Relaxed point defects in Al2BiSe4 (P4/nnc)

Each is one defect in a periodic cell, named by the atoms that it adds and removes. Nearby atoms may have rearranged, and its site needn't be the most stable one. Unless it was free, the lattice is the bulk crystal's, which may come from another functional.

Bi in place of one Al atom (Al15Bi9Se32, charge +4), loosely relaxed in r2SCAN+rVV10:
56
Lattice="7.7935 7.7935 0 -7.7935 7.7935 0 0 0 12.4423" pbc="T T T"
Al 3.787 7.62 0.021
Se 1.328 12.945 1.448
Se -1.342 2.675 1.548
Se 1.239 5.346 1.531
Bi 7.69 7.791 1.546
Se -5.173 9.086 1.544
Se 5.107 6.356 1.568
Se 2.597 9.082 1.605
Se -1.192 10.243 1.645
Se -2.379 6.474 1.857
Bi 0.347 7.982 2.898
Al 0.036 3.915 3.068
Al 4.013 7.8 3.129
Al 0.045 11.761 3.096
Al -3.908 7.824 3.168
Bi -3.739 3.955 4.544
Se 1.319 2.58 4.602
Bi 3.902 3.932 4.63
Se 1.313 10.351 4.622
Se -1.19 5.253 4.668
Se -5.223 6.517 4.666
Se 2.545 6.63 4.66
Se -2.576 9.139 4.664
Se 5.327 9.051 4.67
Se -1.157 13.05 4.734
Al 0.062 3.86 6.214
Al -3.901 7.812 6.182
Al 3.9 7.913 6.241
Al -0.093 11.504 6.185
Se -2.446 6.559 7.61
Bi -3.785 3.925 7.693
Se 1.259 5.265 7.728
Se -5.245 9.064 7.72
Se 2.526 9.168 7.731
Se -1.267 2.584 7.776
Bi 3.848 3.938 7.793
Se 5.133 6.583 7.817
Se -1.301 10.282 7.78
Se 1.143 13.142 7.942
Al -3.872 7.702 9.11
Al 0.027 3.948 9.306
Al 3.744 7.856 9.314
Al -0.149 11.63 9.358
Se -5.424 6.059 10.151
Se 2.418 6.49 10.836
Bi 7.525 7.795 10.811
Se -2.647 8.92 10.818
Se 1.181 10.23 10.838
Se 1.236 2.619 10.892
Se -1.329 5.274 10.853
Se 5.007 9.088 10.985
Se -1.453 12.834 10.963
Bi -0.062 7.72 11.614
Al -0.053 3.94 12.425
Bi -4.085 7.223 12.389
Al -0.01 11.586 12.433

Bi in place of one Al atom (Al15Bi9Se32, charge -2), relaxed in r2SCAN+rVV10:
56
Lattice="7.7935 7.7935 0 -7.7935 7.7935 0 0 0 12.4423" pbc="T T T"
Al 3.913 7.646 0.032
Al -0.015 3.819 0.068
Bi -4.612 8.301 0.111
Bi -7.389 7.595 1.353
Bi -0.111 7.769 1.521
Se 2.594 9.037 1.502
Se -1.351 10.425 1.453
Se 1.486 12.729 1.454
Se -1.184 2.457 1.616
Se 1.248 5.184 1.575
Se 5.033 6.314 1.612
Se -2.899 6.68 1.59
Se -4.863 10.021 2.271
Al -0.001 11.65 3.007
Al 3.844 7.721 3.082
Al 0.081 3.775 3.159
Al -3.886 8.104 3.238
Se -1.228 13.05 4.53
Bi -3.93 3.958 4.604
Se -1.277 5.216 4.595
Se 5.133 9.08 4.635
Se 1.243 10.344 4.603
Se 2.528 6.525 4.718
Se -5.24 6.675 4.66
Bi -3.902 11.676 4.715
Se -2.407 9.075 4.838
Se 1.216 2.642 4.947
Al -0.031 11.716 6.094
Al -3.867 7.821 6.248
Al 3.877 7.806 6.222
Al -0.094 4.046 6.327
Se -2.506 6.459 7.677
Se 5.255 6.558 7.74
Se -1.242 10.386 7.661
Se 1.197 13.033 7.662
Se -1.331 2.627 7.819
Se -5.15 9.035 7.848
Se 2.566 9.02 7.806
Bi 3.825 11.74 7.782
Se 1.207 5.284 7.901
Bi -3.854 11.685 7.898
Al 0.025 11.635 9.244
Al -3.762 7.699 9.314
Al -0.065 3.914 9.396
Al 3.919 7.749 9.36
Se -5.109 6.226 10.595
Se -2.379 9.127 10.582
Bi 0.005 15.371 10.722
Bi -0.024 7.696 10.809
Se 1.366 10.357 10.776
Se -1.324 12.837 10.837
Se 1.283 2.605 10.893
Se 2.737 6.328 10.873
Se 5.179 9.025 10.944
Se -1.402 5.096 10.999
Al 0.06 11.578 12.36

Bi in place of one Al atom (Al15Bi9Se32, charge -4), loosely relaxed in r2SCAN+rVV10:
56
Lattice="7.7935 7.7935 0 -7.7935 7.7935 0 0 0 12.4423" pbc="T T T"
Al -0.203 11.582 0.013
Al -3.841 7.896 0.115
Se -2.473 6.389 1.332
Se 1.193 12.864 1.434
Se -1.293 2.642 1.523
Se 1.379 5.124 1.455
Se 5.147 6.423 1.454
Bi -0.051 7.687 1.537
Se -5.189 9.242 1.47
Bi -7.623 7.86 1.558
Se 2.732 9.146 1.571
Se -1.41 10.325 1.638
Al 0.071 3.9 3.076
Al 3.987 7.741 3.094
Al -0.06 11.681 3.122
Bi -4.47 6.519 3.623
Se -1.42 13.047 4.524
Se 1.239 2.525 4.611
Se -1.125 5.295 4.593
Se 2.522 6.667 4.632
Se 5.526 8.741 4.583
Bi -3.801 3.862 4.662
Bi -3.783 11.513 4.667
Se -2.559 9.178 4.817
Se 1.288 10.636 4.789
Se -6.542 6.905 5.434
Al -4.133 7.761 6.038
Al 0.077 3.928 6.128
Al 3.999 7.797 6.113
Al 0.307 12.428 6.139
Se -1.222 2.586 7.647
Se -1.117 10.612 7.578
Se 1.301 5.235 7.72
Se -2.657 6.606 7.687
Se 5.312 6.596 7.748
Se 2.657 9.067 7.701
Bi -3.833 3.999 7.819
Se -5.155 9.17 7.82
Bi -3.731 11.676 7.802
Se 1.376 13.064 8.211
Al 0.046 3.864 9.212
Al -3.888 7.832 9.33
Al 3.947 7.825 9.269
Al -0.05 11.624 9.396
Se 1.322 2.599 10.809
Se -1.3 5.079 10.779
Se 2.68 6.504 10.838
Bi -0.006 7.747 10.825
Se -2.586 9.148 10.874
Se 5.187 9.13 10.859
Se -1.434 12.901 10.896
Bi 0.046 15.534 10.862
Se -5.08 6.538 10.98
Se 1.237 10.347 10.968
Al 0.017 3.858 12.376
Al 3.919 7.822 12.438

Bi in place of one Al atom (Al15Bi9Se32, charge +3, atomic moments summing to 0.7 μB), loosely relaxed in r2SCAN+rVV10:
56
Lattice="7.7935 7.7935 0 -7.7935 7.7935 0 0 0 12.4423" pbc="T T T"
Al -0.044 3.953 0.017
Se 1.328 12.943 1.447
Se -1.354 2.667 1.549
Se 5.12 6.389 1.519
Bi 7.717 7.79 1.531
Se 1.237 5.322 1.584
Se -5.157 9.134 1.606
Se 2.573 9.069 1.59
Se -1.191 10.223 1.57
Se -2.272 6.484 1.992
Bi 0.266 7.98 2.904
Al -0.003 3.895 3.11
Al 3.989 7.785 3.107
Al 0.002 11.747 3.052
Al -3.895 7.825 3.199
Se 1.262 2.534 4.63
Bi -3.811 3.93 4.593
Bi 3.868 3.902 4.602
Se 2.548 6.598 4.648
Se 1.249 10.359 4.596
Se -1.266 13.029 4.623
Se -1.224 5.197 4.742
Se -5.244 6.524 4.666
Se 5.291 9.047 4.659
Se -2.568 9.123 4.7
Al -3.916 7.788 6.207
Al 3.898 7.874 6.227
Al -0.12 11.606 6.172
Al 0.038 3.799 6.271
Se 1.245 5.251 7.735
Se -2.526 6.512 7.666
Se -5.245 9.081 7.725
Se 2.486 9.094 7.71
Se -1.335 10.274 7.726
Bi 3.875 11.69 7.744
Se 1.178 12.937 7.695
Se -1.267 2.549 7.84
Bi 3.87 3.929 7.767
Se 5.169 6.581 7.8
Al -3.893 7.744 9.157
Al 0.019 3.942 9.322
Al 3.765 7.844 9.298
Al -0.085 11.604 9.265
Se -5.411 6.306 10.386
Se 2.455 6.465 10.835
Bi 7.599 7.834 10.805
Se -2.544 8.992 10.762
Se 1.235 10.243 10.806
Se 1.263 2.65 10.923
Se -1.311 5.293 10.883
Se 4.993 9.121 10.945
Se -1.366 12.85 10.882
Bi 0.004 7.743 11.59
Bi -3.928 7.35 12.432
Al 3.799 7.672 12.434
Al 0.025 11.602 12.386

Bi in place of one Al atom (Al15Bi9Se32, charge -1, atomic moments summing to 0.7 μB), relaxed in r2SCAN+rVV10:
56
Lattice="7.7935 7.7935 0 -7.7935 7.7935 0 0 0 12.4423" pbc="T T T"
Al 3.943 7.73 0.016
Al 0.02 3.849 0.054
Bi -4.449 8.142 0.052
Bi -7.506 7.749 1.446
Bi -0.036 7.787 1.548
Se 2.641 9.073 1.527
Se -1.348 10.417 1.474
Se 1.401 12.829 1.49
Se -1.25 2.549 1.595
Se 1.304 5.168 1.589
Se 5.184 6.431 1.571
Se -2.785 6.59 1.608
Se -4.981 9.802 2.209
Al -0.018 11.662 3.04
Al 3.914 7.758 3.094
Al 0.032 3.842 3.163
Al -3.846 7.994 3.238
Bi -3.928 3.927 4.621
Se -1.287 5.252 4.624
Se 1.237 10.33 4.605
Se -1.275 13.007 4.581
Se 2.574 6.523 4.675
Se -5.231 6.616 4.659
Se 5.191 9.074 4.668
Bi -3.932 11.638 4.691
Se -2.422 9.062 4.817
Se 1.18 2.626 4.887
Al -0.051 11.659 6.124
Al -3.872 7.795 6.234
Al 3.891 7.791 6.221
Al -0.086 4.031 6.312
Se 1.185 13.013 7.648
Se -2.508 6.462 7.684
Se -1.257 10.347 7.721
Se -1.311 2.621 7.817
Se 5.239 6.535 7.758
Se -5.197 9.019 7.796
Se 2.557 9.017 7.787
Bi 3.825 11.717 7.789
Se 1.229 5.278 7.872
Bi -3.878 11.669 7.85
Al -3.833 7.677 9.26
Al 3.908 7.765 9.345
Al 0.015 11.664 9.262
Al -0.026 3.905 9.382
Se -5.156 6.178 10.547
Se -2.506 9.114 10.629
Bi 0 15.436 10.741
Bi 0.004 7.721 10.835
Se 1.343 10.387 10.811
Se -1.34 12.878 10.844
Se 1.324 2.604 10.905
Se 2.705 6.394 10.906
Se 5.179 9.078 10.9
Se -1.353 5.114 10.978
Al 0.03 11.629 12.382

Bi in place of one Al atom (Al15Bi9Se32, charge -3, atomic moments summing to 0.7 μB), loosely relaxed in r2SCAN+rVV10:
56
Lattice="7.7935 7.7935 0 -7.7935 7.7935 0 0 0 12.4423" pbc="T T T"
Al -0.044 3.884 0.04
Al 3.94 7.664 0.027
Bi -4.764 8.191 0.094
Bi -7.471 7.55 1.39
Se -1.361 10.431 1.447
Se 2.664 9.08 1.494
Se 1.485 12.707 1.486
Se -1.184 2.482 1.591
Se 1.247 5.2 1.577
Se 4.99 6.273 1.617
Bi -0.128 7.762 1.562
Se -2.723 6.617 1.667
Se -4.819 10.023 2.204
Al -0.005 11.615 3.011
Al 0.078 3.783 3.14
Al 3.85 7.733 3.068
Al -3.839 8.097 3.161
Se -1.236 13.016 4.536
Bi -3.916 3.963 4.578
Se -1.272 5.195 4.616
Se -5.216 6.681 4.614
Se 5.148 9.073 4.641
Se 1.242 10.317 4.61
Se 2.525 6.54 4.704
Bi -3.916 11.66 4.703
Se -2.43 9.091 4.839
Se 1.213 2.616 4.916
Al -0.043 11.674 6.1
Al -3.891 7.826 6.241
Al 3.875 7.8 6.219
Al -0.083 4.011 6.323
Se 1.186 13.015 7.639
Se -2.517 6.478 7.669
Se 5.24 6.537 7.736
Se -1.254 10.373 7.689
Se -1.328 2.648 7.845
Se 1.2 5.324 7.848
Se 2.589 9.029 7.81
Bi 3.83 11.753 7.768
Se -5.18 9.003 7.872
Bi -3.886 11.677 7.899
Al 0.024 11.642 9.26
Al -0.101 4.027 9.395
Al -3.79 7.659 9.355
Al 3.944 7.759 9.372
Se -5.062 6.061 10.572
Se -2.438 9.114 10.628
Se 1.295 2.79 10.849
Bi -7.608 7.643 10.814
Bi -0.067 7.732 10.845
Se 1.364 10.344 10.783
Se -1.293 12.851 10.838
Se 2.73 6.365 10.873
Se 5.22 9.02 10.938
Se -1.481 5.146 11.002
Al 0.061 11.584 12.362

Bi in place of one Se atom (Al16Bi9Se31, charge +1, atomic moments summing to 1.3 μB), loosely relaxed in r2SCAN+rVV10:
56
Lattice="7.7935 7.7935 0 -7.7935 7.7935 0 0 0 12.4423" pbc="T T T"
Al -3.805 7.601 0.007
Bi -0.036 0.048 1.524
Bi -4.984 9.727 1.512
Se 1.273 12.98 1.546
Se -1.387 2.674 1.558
Se 1.274 5.197 1.551
Se -2.567 6.297 1.562
Se 5.195 6.51 1.559
Bi 0.02 7.81 1.598
Se 2.642 9.139 1.556
Se -1.369 10.464 1.574
Al -0.051 3.929 3.131
Al -3.767 7.656 3.116
Al 3.903 7.828 3.129
Al -0.028 11.731 3.135
Se 1.246 2.566 4.641
Se -5.231 6.551 4.65
Bi 3.921 3.928 4.677
Se -1.262 5.249 4.716
Se 2.578 6.538 4.663
Se -2.529 9.026 4.665
Se 5.237 9.062 4.69
Se 1.234 10.366 4.661
Bi 3.884 11.682 4.651
Se -1.259 13.058 4.709
Al 0.007 3.895 6.234
Al -3.9 7.803 6.225
Al 3.898 7.799 6.233
Al -0.004 11.688 6.235
Se -1.232 2.545 7.78
Se 1.273 5.237 7.768
Se -2.577 6.542 7.781
Se 5.236 6.546 7.779
Se 2.546 9.045 7.778
Se -5.233 9.057 7.783
Se -1.252 10.334 7.777
Bi -3.876 11.69 7.818
Bi 3.897 11.68 7.821
Se 1.257 13.025 7.779
Al 0.006 3.915 9.314
Al -3.924 7.773 9.342
Al 3.888 7.792 9.329
Al -0.007 11.691 9.328
Bi 7.746 7.789 10.821
Se 1.306 2.644 10.927
Se -1.346 5.17 10.85
Se -5.173 6.415 10.895
Se 2.659 6.454 10.91
Bi 0.028 7.808 10.856
Se -2.65 9.077 10.934
Se 5.144 9.155 10.873
Se 1.314 10.453 10.913
Se -1.376 12.946 10.867
Al -0.07 3.931 12.436
Al 3.899 7.828 12.432
Al -0.051 11.713 12.437

Bi in place of one Se atom (Al16Bi9Se31, charge +3), loosely relaxed in r2SCAN+rVV10:
56
Lattice="7.7935 7.7935 0 -7.7935 7.7935 0 0 0 12.4423" pbc="T T T"
Se -2.6 6.129 1.442
Se -1.401 2.63 1.547
Se 1.37 5.024 1.489
Bi 0.096 7.581 1.53
Bi 7.605 7.742 1.511
Se 1.212 12.919 1.508
Se 5.149 6.497 1.55
Se 2.568 9.104 1.551
Se -1.251 10.325 1.582
Bi -4.004 10.165 2.153
Al -0.034 3.856 3.097
Al -3.72 7.345 3.094
Al 3.88 7.865 3.134
Al -0.016 11.744 3.188
Se -2.637 9.024 4.468
Se 1.341 2.563 4.582
Se -5.323 6.525 4.603
Se -1.23 5.213 4.659
Se 2.505 6.649 4.72
Se 5.253 9.069 4.667
Se 1.219 10.366 4.695
Bi 3.885 11.646 4.671
Se -1.226 13.13 4.72
Bi 3.876 4.26 4.896
Al 0.039 3.875 6.207
Al -4.064 7.85 6.184
Al 3.912 7.893 6.277
Al 0 11.724 6.265
Se -1.229 2.527 7.725
Se -2.634 6.653 7.699
Se -1.31 10.354 7.73
Bi -3.867 3.938 7.823
Se 1.245 5.24 7.774
Se 5.238 6.609 7.804
Se -5.28 9.149 7.774
Se 2.538 9.124 7.79
Se 1.254 13.04 7.818
Bi 3.904 3.994 8.002
Al 0.022 3.843 9.298
Al -3.977 7.839 9.325
Al 3.865 7.855 9.331
Al -0.038 11.659 9.304
Se -1.349 5.116 10.812
Bi 0.016 7.737 10.824
Bi 7.661 7.784 10.807
Se -1.458 12.898 10.834
Se 1.303 2.558 10.922
Se -5.218 6.481 10.915
Se 2.641 6.457 10.872
Se 5.108 9.197 10.896
Se 1.278 10.413 10.89
Se -2.68 9.112 10.967
Al -0.081 11.711 12.346
Al -0.085 3.834 12.385
Al -3.765 7.584 12.417
Al 3.85 7.842 12.402

Bi in place of one Se atom (Al16Bi9Se31, charge +5), loosely relaxed in r2SCAN+rVV10:
56
Lattice="7.7935 7.7935 0 -7.7935 7.7935 0 0 0 12.4423" pbc="T T T"
Se -1.451 2.605 1.492
Se 1.362 5.045 1.487
Se -2.439 6.142 1.515
Se 5.218 6.52 1.505
Bi 0.145 7.714 1.471
Bi 7.682 7.757 1.487
Se 2.656 9.164 1.5
Se 1.229 12.913 1.474
Se -1.391 10.361 1.558
Bi -4.176 10.392 2.668
Al -0.124 3.883 3.009
Al 3.923 7.869 3.075
Al -0.054 11.703 3.083
Al -3.022 6.877 3.656
Se 1.18 2.524 4.524
Se -5.182 6.552 4.548
Se -1.311 5.217 4.627
Se 2.504 6.55 4.573
Se -2.556 9.044 4.588
Se -1.257 13.184 4.607
Se 5.186 9.029 4.727
Se 1.078 10.332 4.709
Bi 3.685 11.526 4.695
Bi 4.024 4.348 5.081
Al 0.088 3.898 6.222
Al 3.738 7.846 6.232
Al -4.087 7.928 6.214
Al -0.104 11.786 6.23
Se -2.654 6.627 7.637
Se -1.291 2.599 7.672
Se 1.191 13.096 7.727
Bi -3.975 3.988 7.794
Se 1.326 5.228 7.802
Se 5.104 6.488 7.758
Se 2.45 9.095 7.787
Se -5.223 9.312 7.799
Se -1.496 10.519 7.769
Bi 3.917 4.111 8.82
Al -0.074 3.88 9.248
Al -3.999 7.818 9.233
Al 3.844 7.886 9.297
Al -0.035 11.734 9.275
Se -5.21 6.304 10.693
Bi 0.057 7.888 10.731
Se -1.384 5.214 10.847
Bi 7.697 7.831 10.777
Se 5.158 9.202 10.815
Se -1.478 12.94 10.814
Se 1.234 2.65 10.87
Se 2.678 6.464 10.863
Se 1.266 10.483 10.866
Se -2.677 8.934 10.966
Al -3.275 6.825 11.881
Al -0.12 3.882 12.418
Al 3.93 7.863 12.375
Al -0.146 11.699 12.383

Bi in place of one Se atom (Al16Bi9Se31, charge -1), loosely relaxed in r2SCAN+rVV10:
56
Lattice="7.7935 7.7935 0 -7.7935 7.7935 0 0 0 12.4423" pbc="T T T"
Al 3.905 7.692 0.033
Al 0.033 11.711 0.012
Se 1.268 5.175 1.547
Se -2.632 6.431 1.543
Se 2.645 9.084 1.54
Bi -5.095 9.624 1.513
Se -1.318 10.457 1.544
Se -1.38 2.647 1.551
Se 5.055 6.321 1.572
Bi -0.019 7.781 1.566
Bi -7.607 7.93 1.577
Se 1.377 12.947 1.561
Al -0.041 3.893 3.113
Al 3.879 7.707 3.083
Al -3.854 7.832 3.11
Al 0.007 11.722 3.098
Se 5.193 9.009 4.646
Bi -3.889 11.622 4.643
Bi 3.877 11.682 4.628
Se 1.201 2.573 4.708
Se -1.281 5.245 4.666
Se -5.189 6.53 4.677
Se 2.547 6.49 4.683
Se -2.47 9.018 4.736
Se 1.24 10.36 4.662
Se -1.272 13.017 4.669
Al -0.036 3.929 6.23
Al -3.859 7.773 6.225
Al 3.88 7.766 6.21
Al -0.013 11.691 6.214
Se -1.285 2.569 7.764
Se 1.232 5.253 7.767
Se -2.544 6.492 7.766
Se 5.226 6.521 7.763
Se -5.207 9.019 7.773
Se 2.562 9.017 7.784
Se -1.253 10.371 7.785
Bi -3.904 11.674 7.801
Bi 3.873 11.673 7.792
Se 1.24 13.032 7.758
Al -0.048 3.931 9.308
Al -3.865 7.758 9.322
Al 3.904 7.76 9.345
Al 0.007 11.705 9.339
Se 1.292 2.68 10.838
Bi 0.027 7.773 10.846
Se -2.562 9.091 10.819
Se -1.37 5.165 10.885
Se -5.117 6.435 10.869
Se 2.662 6.396 10.876
Bi -7.753 7.799 10.887
Se 5.147 9.068 10.922
Se 1.342 10.437 10.886
Se -1.306 12.959 10.905
Al -0.045 3.892 12.434
Al -3.858 7.807 12.422

Bi in place of one Se atom (Al16Bi9Se31, charge +2, atomic moments summing to 0.7 μB), relaxed in r2SCAN+rVV10:
56
Lattice="7.7935 7.7935 0 -7.7935 7.7935 0 0 0 12.4423" pbc="T T T"
Bi -4.079 10.47 1.379
Se 5.176 6.499 1.549
Bi 7.618 7.755 1.536
Se 2.605 9.108 1.548
Se 1.235 12.936 1.534
Se -1.447 2.63 1.578
Se 1.3 5.028 1.557
Se -2.642 6.425 1.592
Bi 0.061 7.633 1.57
Se -1.262 10.338 1.575
Al 3.858 7.829 3.147
Al -3.735 7.918 3.122
Al -0.077 3.826 3.16
Al -0.021 11.762 3.193
Se -5.233 6.687 4.548
Bi -3.922 3.942 4.636
Se 2.549 6.502 4.645
Se 1.236 2.488 4.655
Se -1.251 5.214 4.706
Se 5.168 9.09 4.692
Se 1.229 10.386 4.677
Bi -3.916 11.645 4.709
Se -1.309 13.061 4.702
Se -2.445 9.058 4.781
Al -0.001 3.841 6.24
Al -3.927 7.814 6.23
Al 3.845 7.779 6.228
Al -0.027 11.712 6.242
Se -1.265 2.521 7.788
Se 1.253 5.193 7.785
Se -2.63 6.519 7.788
Se 5.216 6.537 7.762
Se 2.499 9.02 7.774
Se -5.261 9.063 7.796
Se -1.262 10.333 7.767
Bi 3.86 11.675 7.799
Se 1.236 13.049 7.786
Bi -3.889 11.682 7.897
Al -0.007 3.859 9.331
Al -3.96 7.773 9.342
Al 3.863 7.776 9.307
Al -0.009 11.668 9.311
Bi 0.061 7.718 10.844
Bi 7.686 7.768 10.826
Se -2.582 9.106 10.846
Se -1.358 5.133 10.873
Se 2.668 6.401 10.905
Se 5.108 9.148 10.859
Se 1.324 10.422 10.886
Se -1.418 12.891 10.857
Se 1.281 2.565 10.961
Se -5.185 6.518 11.002
Al -0.117 3.834 12.437
Al -3.761 7.771 12.435
Al 3.864 7.833 12.407
Al -0.03 11.698 12.371

Al in place of one Bi atom (Al17Bi7Se32, charge -2), relaxed in r2SCAN+rVV10:
56
Lattice="7.7935 7.7935 0 -7.7935 7.7935 0 0 0 12.4423" pbc="T T T"
Al -0.041 3.879 0.024
Al 3.916 7.744 0.021
Al -3.916 7.847 0.028
Al 0.05 11.699 0.023
Se 5.152 6.426 1.542
Se -2.647 6.477 1.549
Se 2.649 9.106 1.547
Se -1.318 10.428 1.549
Se -1.35 2.643 1.554
Se 1.323 5.15 1.553
Bi 0.004 7.786 1.579
Se -5.146 9.163 1.558
Se 1.367 12.925 1.553
Al 0 0.001 1.75
Al -0.037 3.875 3.078
Al -3.922 7.832 3.073
Al 3.931 7.751 3.066
Al 0.036 11.71 3.072
Se 5.225 9.048 4.649
Bi -3.892 11.684 4.607
Bi 3.889 11.692 4.603
Se 1.246 2.568 4.658
Se -1.255 5.229 4.668
Se 2.576 6.538 4.66
Se -5.223 6.552 4.663
Se -2.561 9.045 4.663
Se 1.252 10.356 4.666
Se -1.247 13.014 4.656
Al 0.004 3.892 6.209
Al -3.896 7.795 6.212
Al 3.905 7.798 6.203
Al 0.002 11.696 6.208
Se -1.248 2.569 7.768
Se 1.256 5.228 7.762
Se -2.572 6.542 7.774
Se 5.227 6.546 7.765
Se 2.568 9.04 7.762
Se -5.219 9.053 7.771
Se -1.24 10.36 7.767
Bi -3.884 11.691 7.785
Bi 3.894 11.683 7.78
Se 1.255 13.025 7.764
Al 0.01 3.894 9.339
Al 3.903 7.796 9.344
Al 0 11.705 9.341
Al -3.91 7.787 9.351
Se 1.317 2.664 10.903
Se -1.337 5.161 10.875
Se 2.633 6.45 10.877
Se -5.129 6.473 10.916
Bi -0.002 7.793 10.862
Se -2.639 9.139 10.878
Se 5.127 9.114 10.905
Se 1.346 10.427 10.869
Se -1.317 12.919 10.908
Bi 0 -0.001 10.973

Al in place of one Bi atom (Al17Bi7Se32, charge -1, atomic moments summing to 0.4 μB), loosely relaxed in r2SCAN+rVV10:
56
Lattice="7.7935 7.7935 0 -7.7935 7.7935 0 0 0 12.4423" pbc="T T T"
Al 0.012 3.846 0.015
Al -3.942 7.787 0.017
Al 3.944 7.795 0.014
Al -0.007 11.73 0.014
Al 0.001 15.583 1.365
Se -1.214 2.487 1.546
Se 5.299 6.561 1.54
Se -5.298 9.018 1.545
Se 1.218 13.092 1.542
Se 1.327 5.135 1.563
Se -2.657 6.466 1.56
Bi 0.006 7.788 1.615
Se 2.661 9.116 1.559
Se -1.32 10.443 1.566
Al 0.012 3.827 3.098
Al -3.966 7.779 3.091
Al 3.973 7.802 3.089
Al -0.013 11.763 3.096
Bi -3.898 3.9 4.643
Bi 3.898 3.899 4.647
Se -1.239 5.202 4.642
Se 2.599 6.554 4.638
Se -2.596 9.038 4.635
Se 1.242 10.388 4.639
Se 1.271 2.554 4.703
Se -5.238 6.525 4.703
Se 5.243 9.066 4.694
Se -1.266 13.038 4.704
Al 0.01 3.904 6.223
Al -3.889 7.791 6.223
Al 3.896 7.806 6.219
Al -0.005 11.686 6.221
Se -1.246 2.581 7.778
Bi -3.894 3.898 7.799
Se 1.257 5.249 7.772
Se -2.548 6.54 7.775
Se 5.215 6.546 7.777
Se -5.208 9.047 7.783
Se 2.554 9.052 7.774
Se -1.251 10.342 7.772
Bi -3.89 11.693 7.793
Se 1.25 13.01 7.775
Al 0.014 3.908 9.34
Al -3.888 7.781 9.348
Al 3.889 7.801 9.346
Al -0.007 11.684 9.34
Se 1.351 2.644 10.87
Se -1.321 5.14 10.917
Se -5.141 6.438 10.878
Se 2.655 6.463 10.916
Bi 0 7.791 10.906
Se -2.652 9.12 10.918
Se 5.145 9.145 10.876
Se 1.327 10.443 10.913
Se -1.352 12.933 10.872
Bi -0.001 15.583 10.877

Al in place of one Se atom (Al17Bi8Se31, charge +1), loosely relaxed in r2SCAN+rVV10:
56
Lattice="7.7935 7.7935 0 -7.7935 7.7935 0 0 0 12.4423" pbc="T T T"
Al 3.868 7.677 0.009
Bi 0.024 0.177 1.507
Se -1.545 2.652 1.465
Bi 0.073 7.964 1.537
Se 2.664 9.137 1.526
Se -1.225 10.389 1.544
Se 1.679 4.381 1.598
Se 4.938 6.253 1.55
Se -2.681 6.609 1.645
Se 1.368 13.002 1.576
Al -5.567 9.729 2.106
Al -0.113 3.669 3.097
Al 3.849 7.689 3.08
Al 0.055 11.757 3.131
Al -3.77 8.148 3.15
Se 1.172 2.294 4.63
Bi -3.907 3.95 4.59
Se -1.178 5.199 4.571
Se -5.112 6.678 4.6
Se 5.143 9.043 4.613
Se 2.531 6.473 4.677
Se 1.276 10.406 4.679
Bi -3.79 11.671 4.719
Se -1.278 13.038 4.682
Se -2.329 9.101 4.813
Al 0.002 3.856 6.163
Al -3.799 7.823 6.229
Al 3.853 7.788 6.195
Al -0.009 11.697 6.249
Se -1.277 2.578 7.734
Bi -3.908 3.926 7.74
Se 1.262 5.202 7.686
Se -5.204 9.059 7.736
Se 1.244 13.086 7.745
Se -2.517 6.548 7.809
Se 5.21 6.557 7.762
Se 2.542 9.069 7.751
Se -1.224 10.368 7.835
Bi -3.867 11.699 7.853
Al -0.013 3.931 9.278
Al -3.922 7.801 9.308
Al 3.853 7.793 9.304
Al 0.036 11.746 9.34
Se 1.303 2.572 10.764
Se -5.153 6.369 10.819
Se 2.54 6.466 10.846
Bi 7.727 7.785 10.845
Bi 0.021 7.892 10.837
Se 5.122 9.061 10.901
Se -2.768 9.183 10.943
Se 1.409 10.484 10.871
Se -1.341 12.913 10.93
Se -1.228 5.187 10.951
Al -3.809 7.573 12.303
Al 0.008 3.712 12.4
Al 0.104 11.748 12.435

Al in place of one Se atom (Al17Bi8Se31, charge +3), relaxed in r2SCAN+rVV10:
56
Lattice="7.7935 7.7935 0 -7.7935 7.7935 0 0 0 12.4423" pbc="T T T"
Al -0.05 3.722 0.044
Se -1.552 2.625 1.526
Se 5.195 6.497 1.543
Bi 7.647 7.713 1.514
Bi 0.068 7.931 1.508
Se 2.684 9.172 1.516
Se -1.277 10.342 1.495
Se 1.288 12.968 1.52
Se 1.521 4.631 1.679
Se -2.653 6.547 1.708
Al 2.543 2.569 2.669
Al 3.891 7.851 3.135
Al -3.931 8.063 3.068
Al 0.028 11.65 3.085
Al -0.247 3.758 3.174
Bi -3.95 3.977 4.613
Se 2.596 6.5 4.635
Se -5.254 6.675 4.561
Se 1.251 10.337 4.649
Se -1.277 13.012 4.624
Se 1.046 2.343 4.68
Se -1.251 5.283 4.66
Se -2.465 9.075 4.708
Se 5.179 9.112 4.69
Bi -3.728 11.735 4.807
Al -0.04 3.966 6.243
Al -3.901 7.819 6.178
Al 3.857 7.807 6.223
Al -0.011 11.651 6.207
Se -1.304 2.604 7.75
Se -2.57 6.525 7.699
Se 5.245 6.541 7.739
Se -5.232 9.091 7.74
Bi 3.827 11.753 7.749
Se 1.195 13.082 7.684
Se 1.25 5.242 7.798
Se 2.523 9.03 7.783
Se -1.265 10.337 7.777
Bi -3.853 11.707 7.945
Al -3.94 7.758 9.238
Al -0.043 3.889 9.305
Al 3.892 7.772 9.295
Al 0.013 11.724 9.274
Se -5.12 6.247 10.717
Bi 0.146 7.941 10.778
Se 5.201 9.119 10.827
Se 1.422 10.503 10.827
Bi -0.075 15.51 10.807
Se 1.251 2.581 10.871
Se 2.682 6.437 10.915
Se -2.644 8.935 10.915
Se -1.395 12.872 10.864
Se -1.241 5.239 11.027
Al -3.19 6.848 11.905
Al 3.922 7.84 12.391
Al 0.03 11.688 12.374
